Relaxed surfaces of NOF3 (R3m)

Miller indices refer to the conventional cell with roughly a = 7.2 Å, c = 4.4 Å. A slab's termination, or an adsorbate's site, needn't be the most stable one. Unless it was free, the lattice is the bulk crystal's, which may come from another functional.

A (11-23) slab (24 F, 8 N and 8 O atoms), relaxed in r2SCAN+rVV10 with the first 16 atoms held:
40
Lattice="4.4678 0 0 -1.4719 11.133 0 0 0 24.7677" pbc="T T F"
N 1.47 10.319 10.284
F 2.565 5.412 10.636
F 2.565 7.584 11.059
O 1.082 10.112 11.347
F -0.098 6.374 11.482
N 2.941 6.337 11.677
F 4.037 1.43 12.028
F -0.431 3.602 12.451
O 2.554 6.13 12.739
F 1.374 2.392 12.874
N -0.054 2.355 13.069
F -0.431 8.581 13.421
F -0.431 10.753 13.843
O 4.026 2.148 14.131
F 1.374 9.543 14.266
N -0.054 9.506 14.461
F -0.029 6.881 6.473
F 0.645 3.856 7.458
F 2.885 5.794 7.61
N -0.562 6.795 7.803
F 3.093 7.984 7.841
F 0.451 1.855 8.375
F 2.315 3.015 8.64
N 0.882 3.182 8.707
O 0.183 6.636 8.667
F 1.05 9.426 9.24
F 2.615 0.454 9.694
O 0.451 3.659 9.663
F 2.9 10.301 10.081
F 0.955 4.702 14.673
O -0.44 9.3 15.527
F 2.922 5.156 15.564
F 1.298 6.658 15.646
F 1.704 1.848 15.91
N 1.52 5.251 15.874
F 3.292 0.408 16.462
O 1.167 4.814 16.88
N 2.489 1.453 17.049
F 3.449 2.527 17.091
O 1.925 1.205 18.022

A (12-32) slab (21 F, 7 N and 7 O atoms), relaxed in r2SCAN+rVV10 with the first 13 atoms held:
35
Lattice="5.1739 0 0 2.5421 8.1592 0 0 0 24.7455" pbc="T T F"
F 3.401 7.475 10.239
N 2.493 6.564 10.89
F 3.401 5.499 11.235
F 4.43 2.732 11.381
O 6.997 6.985 11.725
F 5.988 4.223 11.879
N 5.08 3.311 12.53
F 0.815 2.246 12.876
F 4.385 7.639 13.021
O 4.41 3.732 13.365
F 3.401 0.97 13.519
N 2.493 0.059 14.17
F 5.944 7.153 14.516
F 4.098 4.796 6.612
F 6.219 4.744 7.243
F 2.982 2.274 7.645
N 4.907 5.045 7.772
F 4.944 6.48 7.763
F 1.087 1.369 8.327
O 4.605 4.526 8.756
N 2.26 2.01 8.857
F 2.992 0.86 9.346
O 2.102 2.884 9.59
F 7.02 5.985 9.741
F 1.789 4.586 14.557
O 1.825 0.478 15.008
F 3.251 5.814 15.674
N 2.149 4.912 15.91
F 5.283 2.426 16.147
F 2.865 3.72 16.279
O 6.486 5.268 16.617
F 4.581 0.42 16.761
N 5.03 1.661 17.341
F 1.2 1.307 17.715
O 4.364 2.14 18.15

A (31-42) slab (24 F, 8 N and 8 O atoms), relaxed in r2SCAN+rVV10 with the first 15 atoms held:
40
Lattice="4.4678 0 0 1.42 11.202 0 0 0 24.6985" pbc="T T F"
F 1.374 2.334 10.488
N 4.413 2.484 10.617
F 3.985 9.78 10.611
F 4.037 1.123 10.908
O 4.026 3.307 11.321
F 1.322 9.551 11.872
F 2.513 5.795 11.994
N 4.361 9.701 12
F 3.985 8.34 12.292
O 3.974 10.524 12.704
F 4.318 5.566 13.255
F 1.041 1.81 13.378
N 2.89 5.716 13.384
F 2.513 4.355 13.675
O 2.502 6.539 14.088
F 3.32 10.524 6.316
N 3.545 10.503 7.732
F 1.189 6.658 7.779
F 4.962 10.237 7.771
F 3.037 9.19 8.057
O 1.735 0.192 8.349
F 2.97 6.322 9.046
F 4.038 2.563 9.232
N 1.556 6.585 9.162
F 1.082 5.259 9.491
O 1.231 7.45 9.848
F 2.745 1.517 14.757
N 1.316 1.706 14.784
F 5.241 8.945 14.858
F 0.885 0.349 15.033
O 0.903 2.53 15.474
F 2.631 8.717 16.036
N 1.206 8.818 16.224
F 3.171 4.653 16.289
F 5.347 7.434 16.471
O 5.292 9.598 16.98
F 5.008 4.754 17.516
N 3.583 4.958 17.633
O 3.225 5.952 18.089
F 3.204 3.742 18.301
